Relaxed structures: Fm-3m Pt(100) on Cmcm NiB(010)

9 cells of Pt(100) on 8 of NiB(010), with [01-1] along [10-1]; the film is strained by +0.2% and −1.5% in the plane and +1.1% along its normal. The learned potential PET-MAD placed the film on the substrate, for up to three pairs of terminations. DFT then relaxed up to 6 Å on each side of the interface, with the rest of the substrate held and the rest of the film rigid, and the same atoms of each slab alone.

The interface (B48Ni48Pt54), relaxed in r2SCAN+rVV10:
150
Lattice="5.8159 5.918 0 -5.8159 5.918 0 0 0 34.56" pbc="T T F"
Ni 0.002 0.741 6.703
Ni -2.906 3.7 6.703
Ni 0.002 3.7 6.703
Ni 2.91 3.7 6.703
Ni -2.906 6.659 6.703
Ni 0.002 6.659 6.703
Ni 2.91 6.659 6.703
Ni 0.002 9.618 6.703
B -1.454 2.22 7.114
B 1.454 2.22 7.114
B -4.362 5.179 7.114
B -1.454 5.179 7.114
B 1.454 5.179 7.114
B 4.362 5.179 7.114
B -1.454 8.138 7.114
B 1.454 8.138 7.114
B -1.453 3.7 8.142
B 1.455 3.7 8.142
B -4.361 6.659 8.142
B -1.453 6.659 8.142
B 1.455 6.659 8.142
B 4.363 6.659 8.142
B -1.453 9.618 8.142
B 1.455 9.618 8.142
Ni -0.002 2.22 8.751
Ni -2.91 5.179 8.751
Ni -0.002 5.179 8.751
Ni 2.906 5.179 8.751
Ni -2.91 8.138 8.751
Ni -0.002 8.138 8.751
Ni 2.906 8.138 8.751
Ni -0.002 11.097 8.751
Ni -1.456 3.699 10.238
Ni 1.452 3.699 10.238
Ni -4.364 6.658 10.238
Ni -1.456 6.658 10.238
Ni 1.452 6.658 10.238
Ni 4.359 6.658 10.238
Ni -1.456 9.617 10.238
Ni 1.452 9.617 10.238
B 0 2.219 10.8
B -2.908 5.178 10.8
B 0 5.178 10.8
B 2.908 5.178 10.8
B -2.908 8.137 10.8
B 0 8.137 10.8
B 2.908 8.137 10.8
B 0 11.096 10.8
B -0.001 0.74 11.792
B -2.912 3.696 11.799
B -0.001 3.699 11.792
B 2.91 3.696 11.799
B -2.906 6.66 11.799
B -0.001 6.661 11.812
B 2.904 6.66 11.799
B -0.001 9.614 11.812
Ni -1.451 2.22 12.372
Ni 1.45 2.22 12.372
Ni -4.363 5.172 12.375
Ni -1.454 5.185 12.374
Ni 1.453 5.185 12.374
Ni 4.363 5.171 12.375
Ni -1.448 8.138 12.392
Ni 1.448 8.138 12.392
Ni -0.001 0.745 13.86
Ni -2.914 3.681 13.859
Ni -0.001 3.694 13.86
Ni 2.914 3.681 13.859
Ni -2.902 6.676 13.859
Ni -0.001 6.653 13.888
Ni 2.902 6.676 13.859
Ni -0.001 9.622 13.889
B -4.379 5.157 14.431
B -1.438 5.201 14.431
B 1.437 5.201 14.43
B 4.378 5.157 14.432
B -1.416 2.22 14.456
B 1.415 2.22 14.455
B -1.466 8.138 14.493
B 1.465 8.138 14.49
B -1.431 3.7 15.428
B 1.43 3.7 15.426
B -4.386 6.658 15.426
B 4.385 6.658 15.428
B -1.482 6.654 15.611
B 1.48 6.654 15.609
B -1.481 9.621 15.613
B 1.479 9.622 15.612
Ni -2.908 5.178 15.811
Ni 2.906 5.179 15.811
Ni -0.001 5.187 15.93
Ni -2.961 8.137 15.927
Ni 0.002 8.134 15.885
Ni 2.957 8.137 15.926
Ni -0.001 11.089 15.932
Ni 0 2.222 16.078
Pt -4.009 4.083 17.74
Pt 4.003 4.083 17.741
Pt -1.814 6.286 17.738
Pt 1.808 6.286 17.738
Pt -0.004 0.321 18.134
Pt -0.003 4.133 18.139
Pt -1.903 2.228 18.167
Pt 1.897 2.228 18.167
Pt -0.004 8.144 18.355
Pt -1.996 4.245 19.999
Pt 1.988 4.246 20
Pt -3.829 6.127 19.998
Pt 3.821 6.127 19.998
Pt -0.003 2.226 20.138
Pt -0.004 6.109 20.056
Pt -1.99 8.144 20.086
Pt 1.983 8.144 20.086
Pt -0.004 10.181 20.054
Pt -0.004 0.258 22.035
Pt -1.944 2.227 22.047
Pt 1.937 2.227 22.047
Pt -3.882 4.204 22.032
Pt -0.004 4.195 22.035
Pt 3.875 4.205 22.032
Pt -1.942 6.167 22.032
Pt 1.934 6.167 22.032
Pt -0.004 8.145 22.003
Pt -0.004 2.227 23.999
Pt -1.942 4.199 23.999
Pt 1.935 4.199 23.999
Pt -3.881 6.172 23.999
Pt -0.004 6.172 23.999
Pt 3.874 6.172 23.999
Pt -1.942 8.145 23.999
Pt 1.935 8.145 23.999
Pt -0.004 10.117 23.999
Pt -0.003 0.252 25.979
Pt -1.942 2.225 25.979
Pt 1.935 2.225 25.979
Pt -3.88 4.198 25.979
Pt -0.003 4.197 25.979
Pt 3.874 4.197 25.979
Pt -1.942 6.17 25.979
Pt 1.935 6.17 25.979
Pt -0.003 8.143 25.979
Pt -0.004 2.225 27.91
Pt -1.942 4.197 27.91
Pt 1.935 4.197 27.91
Pt -3.881 6.17 27.91
Pt -0.003 6.17 27.91
Pt 3.874 6.17 27.91
Pt -1.942 8.143 27.91
Pt 1.935 8.143 27.91
Pt -0.004 10.116 27.91

The strained slab of Fm-3m Pt(100) alone (Pt54), relaxed in r2SCAN+rVV10:
54
Lattice="5.8159 5.918 0 -5.8159 5.918 0 0 0 23.04" pbc="T T F"
Pt -0.004 0.258 6.623
Pt -1.943 2.231 6.623
Pt 1.934 2.231 6.623
Pt -3.882 4.204 6.623
Pt -0.004 4.203 6.623
Pt 3.873 4.204 6.623
Pt -1.943 6.176 6.623
Pt 1.934 6.176 6.623
Pt -0.004 8.149 6.623
Pt -0.004 2.231 8.569
Pt -1.943 4.204 8.569
Pt 1.935 4.204 8.569
Pt -3.881 6.176 8.569
Pt -0.004 6.176 8.569
Pt 3.873 6.176 8.569
Pt -1.943 8.149 8.569
Pt 1.935 8.149 8.569
Pt -0.004 10.121 8.569
Pt -0.004 0.258 10.539
Pt -1.943 2.231 10.539
Pt 1.935 2.231 10.539
Pt -3.881 4.204 10.539
Pt -0.004 4.204 10.539
Pt 3.873 4.204 10.539
Pt -1.943 6.176 10.539
Pt 1.934 6.176 10.539
Pt -0.004 8.149 10.539
Pt -0.004 2.231 12.507
Pt -1.943 4.204 12.507
Pt 1.935 4.204 12.507
Pt -3.881 6.176 12.507
Pt -0.004 6.176 12.507
Pt 3.873 6.176 12.507
Pt -1.943 8.149 12.507
Pt 1.935 8.149 12.507
Pt -0.004 10.122 12.507
Pt -0.004 0.257 14.488
Pt -1.942 2.229 14.488
Pt 1.935 2.229 14.488
Pt -3.881 4.202 14.488
Pt -0.004 4.202 14.488
Pt 3.874 4.202 14.488
Pt -1.942 6.175 14.488
Pt 1.935 6.175 14.488
Pt -0.004 8.147 14.488
Pt -0.004 2.229 16.419
Pt -1.942 4.202 16.419
Pt 1.935 4.202 16.419
Pt -3.881 6.175 16.419
Pt -0.004 6.175 16.419
Pt 3.873 6.175 16.419
Pt -1.943 8.147 16.419
Pt 1.935 8.147 16.419
Pt -0.004 10.12 16.419
